Relaxed structures: Pm-3m ScPt(110) on Fm-3m CaO(100)

3 cells of ScPt(110) on 4 of CaO(100), with [1-10] along [001]; the film is strained by +3.3% and −2.6% in the plane and +0.4% along its normal. The learned potential PET-MAD placed the film on the substrate, for up to three pairs of terminations. DFT then relaxed up to 6 Å on each side of the interface, with the rest of the substrate held and the rest of the film rigid, and the same atoms of each slab alone.

The interface (32 Ca, 32 O, 15 Pt and 15 Sc atoms), relaxed in r2SCAN+rVV10:
94
Lattice="3.3892 3.3892 0 -6.7783 6.7783 0 0 0 43.2" pbc="T T F"
Ca -1.694 5.081 7.224
Ca 1.696 5.081 7.224
Ca -5.083 8.47 7.224
Ca -1.694 8.47 7.224
O -0.001 3.386 7.255
O -3.39 6.775 7.255
O -0.001 6.775 7.255
O -3.39 10.165 7.255
O 1.694 1.694 9.6
Ca -3.388 3.388 9.59
Ca 0.001 3.388 9.59
O -1.695 5.084 9.6
O 1.694 5.084 9.6
Ca -6.778 6.777 9.59
Ca -3.389 6.777 9.59
O -1.695 8.473 9.6
O 0 0 11.982
Ca -1.695 1.695 11.982
Ca 1.695 1.695 11.982
O -3.389 3.389 11.982
O 0 3.389 11.982
Ca -5.084 5.084 11.982
Ca -1.695 5.084 11.982
O -3.389 6.778 11.982
Ca 0 0 14.378
O -1.695 1.695 14.378
O 1.695 1.695 14.378
Ca -3.389 3.389 14.378
Ca 0 3.389 14.378
O -5.084 5.084 14.378
O -1.695 5.084 14.378
Ca -3.389 6.778 14.378
O 0 0 16.774
Ca -1.695 1.695 16.774
Ca 1.695 1.695 16.774
O -3.389 3.389 16.774
O 0 3.389 16.774
Ca -5.084 5.084 16.774
Ca -1.695 5.084 16.774
O -3.389 6.778 16.774
Ca 0 0 19.171
O -1.695 1.695 19.171
O 1.695 1.695 19.171
Ca -3.389 3.389 19.171
Ca 0 3.389 19.171
O -5.084 5.084 19.171
O -1.695 5.084 19.171
Ca -3.389 6.778 19.171
Ca -1.694 1.695 21.529
O 0 3.39 21.528
Ca -1.7 5.091 21.55
Ca -5.077 8.467 21.55
O -3.39 3.391 21.569
Ca -5.083 5.085 21.57
O -6.776 6.778 21.569
O -3.388 6.779 21.614
O -1.694 1.695 23.728
Ca 0 3.39 23.837
O -5.082 5.086 23.767
Ca -3.388 6.779 24.021
Ca -0.002 0.006 24.093
Ca -3.383 3.387 24.092
O 1.608 1.786 24.324
O -1.604 4.998 24.323
Sc 1.257 2.145 26.454
Sc -1.244 4.646 26.454
Pt -1.692 1.699 26.708
Pt -4.005 4.022 26.994
Pt -6.144 6.162 26.995
Sc -3.373 6.794 27.205
Pt 0 3.39 28.887
Sc -0.611 0.624 28.963
Sc -2.765 2.78 28.963
Pt -2.115 5.498 29.088
Pt -4.674 8.054 29.084
Sc -5.059 5.109 29.22
Pt -1.63 1.757 31.388
Sc 1.194 2.322 31.388
Pt -3.889 4.016 31.388
Sc -1.065 4.581 31.388
Pt -6.149 6.276 31.388
Sc -3.324 6.841 31.388
Sc -0.51 0.617 33.688
Sc -2.77 2.877 33.688
Pt 0.051 3.441 33.74
Sc -5.029 5.136 33.688
Pt -2.208 5.7 33.74
Pt -4.468 7.96 33.74
Pt -1.644 1.746 35.804
Pt -3.904 4.006 35.804
Pt -6.163 6.265 35.804
Sc 1.185 2.312 36.005
Sc -1.075 4.572 36.005
Sc -3.334 6.831 36.005

The strained slab of Pm-3m ScPt(110) alone (15 Pt and 15 Sc atoms), relaxed in r2SCAN+rVV10:
30
Lattice="3.3892 3.3892 0 -6.7783 6.7783 0 0 0 22.4" pbc="T T F"
Sc 1.208 2.329 6.547
Sc -1.051 4.589 6.547
Sc -3.311 6.848 6.547
Pt -1.618 1.764 6.765
Pt -3.877 4.024 6.765
Pt -6.136 6.283 6.765
Pt 0.077 3.459 8.826
Pt -2.182 5.719 8.826
Pt -4.441 7.978 8.826
Sc -0.487 0.635 8.884
Sc -2.746 2.894 8.884
Sc -5.005 5.154 8.884
Pt -1.615 1.765 11.2
Sc 1.209 2.33 11.2
Pt -3.874 4.025 11.2
Sc -1.05 4.59 11.2
Pt -6.134 6.284 11.2
Sc -3.31 6.849 11.2
Sc -0.496 0.626 13.5
Sc -2.755 2.885 13.5
Sc -5.014 5.144 13.5
Pt 0.066 3.449 13.553
Pt -2.193 5.709 13.553
Pt -4.453 7.968 13.553
Pt -1.629 1.755 15.617
Pt -3.889 4.014 15.617
Pt -6.148 6.274 15.617
Sc 1.2 2.32 15.817
Sc -1.06 4.58 15.817
Sc -3.319 6.839 15.817
